Relaxed structures: P21/c Ba2Bi2O5(10-1) on P63/mmc BN(0001)

1 cell of Ba2Bi2O5(10-1) on 12 of BN(0001), with [010] along [1-210]; the film is strained by +0.6% and −0.5% in the plane and +0.3% along its normal. The learned potential PET-MAD placed the film on the substrate, for up to three pairs of terminations. DFT then relaxed up to 6 Å on each side of the interface, with the rest of the substrate held and the rest of the film rigid, and the same atoms of each slab alone.

The interface (72 B, 16 Ba, 16 Bi, 72 N and 40 O atoms), relaxed in r2SCAN+rVV10:
216
Lattice="-3.7534 -6.5011 0 7.5069 -4.3341 0 0 0 51.84" pbc="T T F"
N 2.519 -10.113 6.587
B 1.268 -9.39 6.587
B 3.77 -9.39 6.587
N -1.235 -7.946 6.587
N 1.268 -7.946 6.587
N 3.77 -7.946 6.587
B -2.486 -7.223 6.587
B 0.017 -7.223 6.587
B 2.519 -7.223 6.587
B 5.021 -7.223 6.587
N -2.486 -5.779 6.587
N 0.017 -5.779 6.587
N 2.519 -5.779 6.587
N 5.021 -5.779 6.587
B -1.234 -5.056 6.587
B 1.268 -5.056 6.587
B 3.77 -5.056 6.587
B 6.272 -5.056 6.587
N -1.235 -3.612 6.587
N 1.268 -3.612 6.587
N 3.77 -3.612 6.587
B 0.017 -2.889 6.587
B 2.519 -2.889 6.587
N 0.017 -1.444 6.587
N 3.744 -9.4 9.91
B 1.242 -7.955 9.91
B 3.744 -7.955 9.91
N -0.01 -7.233 9.91
N 2.493 -7.233 9.91
N 4.995 -7.233 9.91
B -2.512 -5.788 9.91
B -0.01 -5.788 9.91
B 2.493 -5.788 9.91
B 4.995 -5.788 9.91
N -1.261 -5.066 9.91
N 1.241 -5.066 9.91
N 3.744 -5.066 9.91
N 6.246 -5.066 9.91
B -1.261 -3.621 9.91
B 1.242 -3.621 9.91
B 3.744 -3.621 9.91
B 6.246 -3.621 9.91
N -0.01 -2.899 9.91
N 2.493 -2.899 9.91
N 4.995 -2.899 9.91
B -0.01 -1.454 9.91
B 2.493 -1.454 9.91
N 1.241 -0.732 9.91
B 3.753 -9.39 13.279
N 1.251 -7.946 13.279
N 3.753 -7.946 13.279
B 0 -7.224 13.279
B 2.502 -7.223 13.279
B 5.005 -7.223 13.279
N -2.502 -5.779 13.279
N 0 -5.779 13.279
N 2.502 -5.779 13.279
N 5.005 -5.779 13.279
B -1.251 -5.056 13.279
B 1.251 -5.056 13.279
B 3.753 -5.056 13.279
B 6.256 -5.056 13.279
N -1.251 -3.612 13.279
N 1.251 -3.612 13.279
N 3.753 -3.612 13.279
N 6.256 -3.612 13.279
B 0 -2.889 13.279
B 2.502 -2.889 13.279
B 5.005 -2.889 13.279
N 0 -1.445 13.279
N 2.502 -1.445 13.279
B 1.251 -0.722 13.279
N 3.753 -9.39 16.514
B 1.251 -7.946 16.514
B 3.753 -7.946 16.514
N 0 -7.224 16.514
N 2.502 -7.223 16.514
N 5.005 -7.223 16.514
B -2.502 -5.779 16.514
B 0 -5.779 16.514
B 2.502 -5.779 16.514
B 5.005 -5.779 16.514
N -1.251 -5.056 16.514
N 1.251 -5.056 16.514
N 3.753 -5.056 16.514
N 6.256 -5.056 16.514
B -1.251 -3.612 16.514
B 1.251 -3.612 16.514
B 3.753 -3.612 16.514
B 6.256 -3.612 16.514
N 0 -2.889 16.514
N 2.502 -2.889 16.514
N 5.005 -2.889 16.514
B 0 -1.445 16.514
B 2.502 -1.445 16.514
N 1.251 -0.722 16.514
N 2.508 -10.109 19.858
B 1.257 -9.387 19.859
B 3.759 -9.387 19.858
N -1.246 -7.942 19.856
N 1.256 -7.942 19.856
N 3.759 -7.942 19.861
B -2.497 -7.22 19.858
B 0.005 -7.22 19.858
B 2.507 -7.22 19.86
B 5.011 -7.219 19.86
N -2.497 -5.775 19.857
N 0.006 -5.775 19.859
N 2.508 -5.775 19.862
N 5.01 -5.775 19.861
B -1.245 -5.053 19.859
B 1.257 -5.053 19.861
B 3.759 -5.052 19.862
B 6.262 -5.053 19.86
N -1.246 -3.608 19.861
N 1.256 -3.608 19.861
N 3.759 -3.608 19.859
B 0.006 -2.886 19.86
B 2.508 -2.886 19.86
N 0.006 -1.441 19.858
B 3.741 -7.944 23.127
N 3.744 -9.389 23.169
B 1.24 -7.949 23.208
N -0.01 -7.224 23.171
N 2.496 -7.224 23.169
N 4.995 -7.226 23.195
B -2.509 -5.783 23.16
B -0.009 -5.781 23.204
B 2.493 -5.778 23.203
B 4.996 -5.774 23.196
N -1.261 -5.057 23.178
N 1.242 -5.057 23.232
N 3.744 -5.058 23.208
N 6.245 -5.058 23.172
B -1.255 -3.615 23.198
B 1.243 -3.612 23.224
B 3.747 -3.611 23.206
B 6.24 -3.616 23.184
N -0.009 -2.889 23.216
N 2.494 -2.89 23.199
N 4.996 -2.891 23.181
B -0.011 -1.443 23.184
B 2.493 -1.444 23.169
N 1.241 -0.723 23.153
O 1.262 -7.897 26.242
Ba 3.899 -8.438 26.259
Bi -0.79 -7.859 26.433
O 6.811 -4.176 26.59
O -1.001 -5.247 26.803
O 2.686 -3.272 27.271
Bi -0.608 -1.747 27.276
O 4.825 -6.254 27.497
Ba 1.718 -5.577 27.51
Ba 5.006 -3.389 28.436
O -0.576 -7.392 28.56
Bi -1.576 -5.546 28.837
O 2.745 -7.788 28.941
O -0.357 -1.041 29.25
O 0.154 -4.762 29.654
Bi 4.421 -6.956 29.809
Ba 1.688 -2.739 30.037
O 3.422 -5.133 30.051
Ba 1.135 -6.792 31.098
O -1.848 -6.501 31.152
Bi 7.345 -4.353 31.366
O 3.833 -2.581 31.512
O 3.784 -7.662 31.85
O -0.025 -1.904 32.188
Bi 3.967 -4.463 32.342
O 1.887 -4.537 32.617
Ba -1.099 -4.201 32.578
O 4.111 -10.139 33.632
Ba 2.15 -1.743 33.689
Bi 3.114 -8.314 33.907
O -0.141 -6.177 34.068
O 4.208 -3.576 34.398
O 4.819 -7.481 34.731
Bi 1.555 -5.335 34.898
Ba 6.265 -5.407 35.115
O 0.547 -3.519 35.166
O 2.777 -9.107 36.177
Ba -1.737 -5.118 36.225
Bi 4.452 -2.683 36.461
O 0.94 -0.91 36.608
O 0.891 -5.992 36.946
O 4.589 -4.567 37.284
Bi 1.073 -2.792 37.438
Ba 3.515 -6.864 37.673
O -1.006 -2.867 37.713
O 1.217 -8.468 38.727
Ba 6.763 -4.406 38.784
Bi 0.221 -6.643 39.003
O 4.473 -8.841 39.163
O 1.315 -1.905 39.494
O 1.925 -5.81 39.827
Bi -1.338 -3.664 39.994
Ba 3.372 -3.737 40.211
O 5.16 -6.183 40.261
Ba 2.876 -7.744 41.318
O -0.077 -7.409 41.29
Bi 1.602 -1.01 41.571
O 5.607 -3.57 41.738
O -2.146 -4.431 42.06
O 1.787 -2.895 42.382
Bi 5.848 -5.463 42.561
O 3.754 -5.589 42.877
Ba 0.663 -5.185 42.905
O -1.817 -6.827 43.879
Ba 4.134 -2.656 43.861
O 1.876 -7.138 44.13
Bi -2.625 -4.901 44.063
O 5.892 -4.837 44.589
O -0.899 -4.028 44.686
Bi 3.373 -5.966 44.995
O 2.348 -4.191 45.113
Ba 0.537 -2.186 45.227

The strained slab of P21/c Ba2Bi2O5(10-1) alone (16 Ba, 16 Bi and 40 O atoms), relaxed in r2SCAN+rVV10:
72
Lattice="-3.7534 -6.5011 0 7.5069 -4.3341 0 0 0 33.6" pbc="T T F"
Ba 3.903 -8.47 7.282
O 1.306 -7.901 7.356
Bi -0.748 -7.895 7.481
O 6.828 -4.171 7.77
O -1.027 -5.211 7.892
O 2.723 -3.288 8.333
Bi -0.605 -1.761 8.415
O 4.827 -6.311 8.588
Ba 1.726 -5.586 8.621
O -0.605 -7.404 9.609
Ba 5.017 -3.383 9.567
Bi -1.582 -5.55 9.908
O 2.717 -7.777 10.071
O -0.398 -1.083 10.397
O 0.155 -4.777 10.737
Bi 4.415 -6.971 10.913
Ba 1.692 -2.747 11.146
O 3.433 -5.136 11.162
Ba 1.133 -6.793 12.209
O -1.84 -6.524 12.259
Bi 7.354 -4.365 12.478
O 3.842 -2.594 12.624
O 3.793 -7.675 12.962
O -0.016 -1.916 13.3
Bi 3.975 -4.475 13.454
O 1.896 -4.55 13.729
Ba -1.09 -4.213 13.69
O 4.12 -10.151 14.744
Ba 2.158 -1.755 14.801
Bi 3.123 -8.326 15.019
O -0.132 -6.189 15.18
O 4.217 -3.589 15.51
O 4.827 -7.493 15.843
Bi 1.564 -5.348 16.011
Ba 6.274 -5.42 16.227
O 0.556 -3.532 16.278
O 2.786 -9.12 17.289
Ba -1.728 -5.131 17.337
Bi 4.46 -2.695 17.573
O 0.948 -0.923 17.72
O 0.9 -6.004 18.058
O 4.597 -4.58 18.396
Bi 1.082 -2.805 18.55
Ba 3.524 -6.876 18.785
O -0.997 -2.879 18.825
O 1.226 -8.48 19.839
Ba 6.772 -4.418 19.896
Bi 0.23 -6.655 20.115
O 4.481 -8.853 20.275
O 1.324 -1.918 20.606
O 1.934 -5.823 20.939
Bi -1.329 -3.677 21.106
Ba 3.381 -3.749 21.323
O 5.169 -6.195 21.373
Ba 2.885 -7.757 22.43
O -0.068 -7.422 22.402
Bi 1.611 -1.022 22.683
O 5.615 -3.582 22.85
O -2.137 -4.444 23.173
O 1.796 -2.907 23.494
Bi 5.857 -5.475 23.673
O 3.763 -5.602 23.989
Ba 0.672 -5.197 24.017
O -1.808 -6.84 24.991
Ba 4.143 -2.668 24.973
O 1.885 -7.151 25.242
Bi -2.616 -4.913 25.175
O 5.901 -4.849 25.701
O -0.891 -4.04 25.799
Bi 3.381 -5.978 26.107
O 2.357 -4.204 26.225
Ba 0.545 -2.198 26.339
